Relaxed crystal structures

CrRu(BO3)2 (R-3), relaxed in r2SCAN+U:
{"group": "R-3", "cell": {"a": 4.627, "c": 14.455}, "sites": [["Ru", "3a", 0, 0, 0], ["Cr", "3b", 0, 0, 0.5], ["B", "6c", 0, 0, 0.2487], ["O", "18f", 0.0064, 0.3006, 0.2485]]}

ZnCr(BO3)2 (R-3), relaxed in r2SCAN+U:
{"group": "R-3", "cell": {"a": 4.609, "c": 14.351}, "sites": [["Zn", "3a", 0, 0, 0], ["Cr", "3b", 0, 0, 0.5], ["B", "6c", 0, 0, 0.2445], ["O", "18f", 0.0199, 0.3081, 0.2452]]}

LiCrGe2O6 (R-3), relaxed in r2SCAN+U:
{"group": "R-3", "cell": {"a": 4.976, "c": 15.09}, "sites": [["Cr", "3a", 0, 0, 0], ["Li", "3b", 0, 0, 0.5], ["Ge", "6c", 0, 0, 0.3219], ["O", "18f", 0.3263, -0.0208, 0.2674]]}
